Relaxed structures: I4/mmm In(001) on F-43m AlP(110)

6 cells of In(001) on 3 of AlP(110), with [100] along [1-1-2]; the film is strained by +1.2% and −4.6% in the plane and +3.9% along its normal. The learned potential PET-MAD placed the film on the substrate, for up to three pairs of terminations. DFT then relaxed up to 6 Å on each side of the interface, with the rest of the substrate held and the rest of the film rigid, and the same atoms of each slab alone.

The strained slab of I4/mmm In(001) alone (In30), relaxed in r2SCAN+rVV10:
30
Lattice="3.8633 5.4636 0 -7.7267 5.4636 0 0 0 23.04" pbc="T T F"
In -1.398 3.143 6.531
In -3.974 4.964 6.531
In 0.533 5.875 6.531
In -6.55 6.785 6.531
In -2.042 7.696 6.531
In -4.618 9.517 6.531
In -1.076 0.866 8.974
In -3.652 2.687 8.974
In 0.856 3.598 8.974
In -6.227 4.508 8.974
In -1.72 5.419 8.974
In -4.295 7.24 8.974
In -1.393 3.143 11.519
In -3.969 4.964 11.519
In 0.538 5.875 11.519
In -6.545 6.786 11.519
In -2.037 7.696 11.519
In -4.613 9.517 11.519
In -1.074 0.861 13.928
In -3.649 2.682 13.928
In 0.858 3.593 13.928
In -6.225 4.504 13.928
In -1.717 5.414 13.928
In -4.293 7.235 13.928
In -1.396 3.141 16.349
In -3.971 4.962 16.349
In 0.536 5.873 16.349
In -6.547 6.783 16.349
In -2.04 7.694 16.349
In -4.615 9.515 16.349
